Relaxed structures from a DFT study of Pb on Zr's site in HfZrO4 (P-1)

They can include metastable forms and reference structures, such as a clean host or a free molecule. Learned potentials proposed many of the starting structures, and made any amorphous part.

A periodic cell (Hf12O48PbZr11), relaxed in DD-RSH-CAM:
72
Lattice="-6.0065 5.1987 -5.2178 -6.0416 -5.2094 -5.2139 -3.3502 0.0228 10.493" pbc="T T T"
O -8.489 -0.91 -7.055
Pb -10.24 0.179 -6.734
Hf -7.358 -2.411 -6.291
Hf -7.351 2.81 -6.306
O -9.067 1.746 -5.965
O -10.955 -1.271 -5.311
O -6.259 -3.94 -5.083
O -6.24 1.263 -5.091
O -11.406 1.301 -5.015
O -8.123 -1.713 -4.423
O -8.104 3.492 -4.427
Hf -9.826 -2.816 -4.103
Hf -9.819 2.392 -4.095
Zr -12.068 -0.207 -3.656
Zr -6.929 -0.224 -3.688
O -8.621 0.899 -3.364
O -5.358 -1.35 -2.722
O -10.497 -1.34 -2.704
O -5.362 3.823 -2.735
O -5.83 -3.865 -2.473
O -5.802 1.327 -2.468
O -10.927 1.35 -2.433
O -12.802 -0.887 -1.775
O -7.669 -0.901 -1.808
O -2.529 -0.89 -1.824
O -7.658 4.303 -1.81
Zr -14.496 0.229 -1.458
Zr -9.361 0.223 -1.491
Zr -4.231 0.221 -1.505
Hf -6.474 -2.383 -1.057
Hf -6.475 2.808 -1.069
O -3.039 1.716 -0.77
O -8.187 -3.489 -0.746
O -8.169 1.71 -0.747
O -10.046 -1.264 -0.092
O -4.918 -1.255 -0.101
O -10.477 1.283 0.165
O -5.351 1.286 0.151
O -12.358 -1.704 0.831
O -7.235 -1.694 0.811
O -7.209 3.502 0.812
Hf -8.934 -2.809 1.128
Hf -8.919 2.403 1.13
Zr -11.14 -0.212 1.54
Zr -6.038 -0.207 1.549
Zr -0.913 -0.223 1.524
O -12.84 0.917 1.837
O -2.599 0.902 1.847
O -7.756 -4.298 1.876
O -7.729 0.912 1.867
O -9.584 -1.333 2.522
O -4.473 -1.329 2.518
O -9.582 3.876 2.531
O -10.056 -3.849 2.792
O -10.032 1.362 2.78
O -4.903 1.354 2.768
O -6.778 -0.881 3.429
Zr -8.477 0.231 3.746
Zr -3.338 0.232 3.734
Hf -5.587 -2.368 4.173
Hf -5.571 2.825 4.168
O -7.302 -3.465 4.476
O -7.277 1.721 4.48
O -4.019 -1.257 5.133
O -9.14 3.947 5.146
O -9.152 -1.259 5.153
O -4.46 1.288 5.386
O -6.335 -1.685 6.046
Hf -8.042 -2.788 6.358
Hf -8.024 2.395 6.354
Zr -5.142 -0.2 6.787
O -6.84 0.915 7.104

A periodic cell (Hf12O48PbZr11, charge -1, net moment 1 μB), relaxed in DD-RSH-CAM:
72
Lattice="-6.0065 5.1987 -5.2178 -6.0416 -5.2094 -5.2139 -3.3502 0.0228 10.493" pbc="T T T"
O -8.372 -0.917 -7.083
Pb -10.195 0.168 -6.713
Hf -7.337 -2.423 -6.29
Hf -7.337 2.835 -6.291
O -9.043 1.842 -5.948
O -11.01 -1.368 -5.202
O -6.248 -3.954 -5.115
O -6.24 1.26 -5.087
O -11.451 1.356 -4.944
O -8.119 -1.719 -4.418
O -8.088 3.519 -4.402
Hf -9.837 -2.812 -4.094
Hf -9.805 2.404 -4.093
Zr -12.058 -0.213 -3.654
Zr -6.918 -0.232 -3.677
O -8.616 0.893 -3.368
O -5.435 3.752 -2.765
O -10.478 -1.336 -2.669
O -5.323 -1.331 -2.715
O -5.908 -3.791 -2.556
O -5.803 1.298 -2.454
O -10.911 1.346 -2.411
O -12.792 -0.879 -1.767
O -7.656 -0.903 -1.806
O -2.504 -0.854 -1.814
O -7.652 4.327 -1.776
Zr -14.493 0.234 -1.468
Zr -9.354 0.221 -1.485
Zr -4.23 0.22 -1.497
Hf -6.451 -2.398 -1.065
Hf -6.474 2.809 -1.057
O -8.189 -3.475 -0.755
O -3.046 1.739 -0.776
O -8.163 1.708 -0.744
O -10.045 -1.26 -0.082
O -4.906 -1.254 -0.098
O -10.465 1.289 0.161
O -5.351 1.255 0.154
O -12.357 -1.715 0.839
O -7.236 -1.677 0.804
O -7.258 3.523 0.822
Hf -8.919 -2.803 1.127
Hf -8.924 2.408 1.136
Zr -11.134 -0.212 1.537
Zr -6.036 -0.211 1.546
Zr -0.892 -0.207 1.542
O -12.813 0.925 1.754
O -2.622 0.879 1.841
O -7.758 -4.304 1.869
O -7.724 0.918 1.866
O -9.504 -1.331 2.512
O -4.472 -1.328 2.523
O -9.579 3.89 2.527
O -10.057 -3.841 2.778
O -10.026 1.375 2.785
O -4.912 1.363 2.771
O -6.763 -0.865 3.439
Zr -8.478 0.227 3.739
Zr -3.334 0.238 3.733
Hf -5.583 -2.366 4.175
Hf -5.569 2.826 4.177
O -7.313 -3.436 4.444
O -7.279 1.725 4.471
O -4.022 -1.25 5.132
O -9.117 3.956 5.14
O -9.147 -1.257 5.162
O -4.458 1.294 5.384
O -6.331 -1.679 6.05
Hf -8.045 -2.796 6.359
Hf -8.035 2.387 6.355
Zr -5.142 -0.193 6.785
O -6.839 0.917 7.101

A periodic cell (Hf12O48PbZr11, charge -2), relaxed in DD-RSH-CAM:
72
Lattice="-6.0065 5.1987 -5.2178 -6.0416 -5.2094 -5.2139 -3.3502 0.0228 10.493" pbc="T T T"
O -8.234 -0.909 -7.109
Pb -10.172 0.13 -6.697
Hf -7.322 -2.435 -6.294
Hf -7.332 2.848 -6.287
O -9.024 1.918 -5.948
O -6.235 -3.972 -5.149
O -11.073 -1.458 -5.103
O -6.241 1.25 -5.095
O -11.485 1.389 -4.898
O -8.118 -1.728 -4.42
O -8.077 3.541 -4.388
Hf -9.843 -2.817 -4.09
Hf -9.79 2.407 -4.114
Zr -12.051 -0.22 -3.656
Zr -6.907 -0.244 -3.676
O -8.609 0.884 -3.379
O -5.51 3.676 -2.803
O -5.293 -1.326 -2.715
O -5.979 -3.732 -2.632
O -10.458 -1.337 -2.644
O -10.899 1.335 -2.402
O -5.804 1.263 -2.449
O -12.785 -0.879 -1.768
O -7.644 -0.91 -1.812
O -2.481 -0.823 -1.813
O -7.644 4.345 -1.757
Zr -14.492 0.234 -1.484
Zr -9.349 0.214 -1.488
Zr -4.228 0.213 -1.498
Hf -6.432 -2.415 -1.079
Hf -6.477 2.803 -1.052
O -8.189 -3.468 -0.773
O -3.057 1.764 -0.793
O -8.154 1.701 -0.749
O -10.046 -1.261 -0.08
O -4.893 -1.261 -0.106
O -5.347 1.22 0.146
O -10.447 1.292 0.147
O -12.357 -1.734 0.844
O -7.231 -1.667 0.785
O -7.313 3.552 0.814
Hf -8.904 -2.801 1.118
Hf -8.928 2.408 1.132
Zr -11.138 -0.211 1.531
Zr -6.031 -0.222 1.536
Zr -0.877 -0.202 1.545
O -12.79 0.925 1.658
O -2.64 0.852 1.828
O -7.763 -4.312 1.856
O -7.711 0.924 1.855
O -9.401 -1.335 2.49
O -4.468 -1.336 2.516
O -9.581 3.899 2.514
O -10.06 -3.835 2.758
O -10.013 1.386 2.776
O -4.916 1.368 2.767
O -6.742 -0.851 3.44
Zr -8.482 0.214 3.72
Zr -3.329 0.237 3.726
Hf -5.578 -2.371 4.166
Hf -5.567 2.822 4.18
O -7.323 -3.414 4.402
O -7.279 1.722 4.455
O -4.026 -1.248 5.12
O -9.097 3.955 5.125
O -9.138 -1.264 5.167
O -4.455 1.294 5.374
O -6.324 -1.68 6.045
Hf -8.043 -2.808 6.347
Hf -8.042 2.372 6.344
Zr -5.141 -0.191 6.775
O -6.841 0.911 7.088

A periodic cell (Hf12O48PbZr11, charge +1, net moment 1 μB), relaxed in DD-RSH-CAM:
72
Lattice="-6.0065 5.1987 -5.2178 -6.0416 -5.2094 -5.2139 -3.3502 0.0228 10.493" pbc="T T T"
O -8.505 -0.881 -7.022
Pb -10.333 0.083 -6.78
Hf -7.368 -2.412 -6.283
O -8.978 1.684 -5.958
O -10.978 -1.309 -5.317
O -6.261 -3.93 -5.08
O -6.253 1.282 -5.101
O -11.337 1.286 -5.049
O -8.1 3.495 -4.454
O -8.127 -1.729 -4.416
Hf -9.833 -2.825 -4.103
Hf -9.848 2.438 -4.033
Zr -12.069 -0.215 -3.667
Zr -6.935 -0.225 -3.696
O -8.64 0.904 -3.446
O -5.395 3.792 -2.75
O -5.37 -1.357 -2.714
O -10.498 -1.333 -2.713
O -5.851 -3.877 -2.47
O -5.797 1.302 -2.469
O -10.926 1.369 -2.435
O -2.549 -0.984 -1.832
O -12.793 -0.878 -1.786
O -7.68 -0.889 -1.816
O -7.666 4.299 -1.811
Zr -9.384 0.207 -1.502
Zr -4.23 0.202 -1.499
Zr -14.464 0.269 -1.462
Hf -6.486 -2.379 -1.058
Hf -6.505 2.775 -1.078
O -8.197 1.703 -0.766
O -3.035 1.693 -0.767
O -8.185 -3.486 -0.739
O -10.049 -1.256 -0.094
O -4.889 -1.292 -0.095
O -5.357 1.26 0.142
O -10.49 1.282 0.17
O -12.364 -1.69 0.848
O -7.228 -1.692 0.804
O -7.216 3.494 0.805
Hf -8.939 -2.798 1.132
Hf -8.922 2.4 1.122
Zr -0.944 -0.218 1.519
Zr -11.147 -0.196 1.554
Zr -6.05 -0.199 1.554
O -7.731 -4.272 1.875
O -7.731 0.908 1.861
O -2.614 0.897 1.855
O -12.839 0.955 1.909
O -9.607 -1.322 2.525
O -4.474 -1.316 2.54
O -9.549 3.902 2.538
O -10.049 -3.848 2.798
O -10.017 1.389 2.78
O -4.909 1.36 2.773
O -6.79 -0.884 3.426
Zr -8.478 0.228 3.744
Zr -3.34 0.241 3.747
Hf -5.589 -2.356 4.194
Hf -5.574 2.832 4.17
Hf -10.558 2.903 4.169
O -7.286 -3.463 4.506
O -7.279 1.722 4.487
O -4.019 -1.252 5.149
O -9.098 3.977 5.147
O -9.158 -1.248 5.161
O -4.462 1.293 5.393
O -6.347 -1.665 6.042
Hf -8.051 -2.778 6.369
Hf -8.007 2.374 6.363
Zr -5.133 -0.202 6.788
O -6.822 0.909 7.127
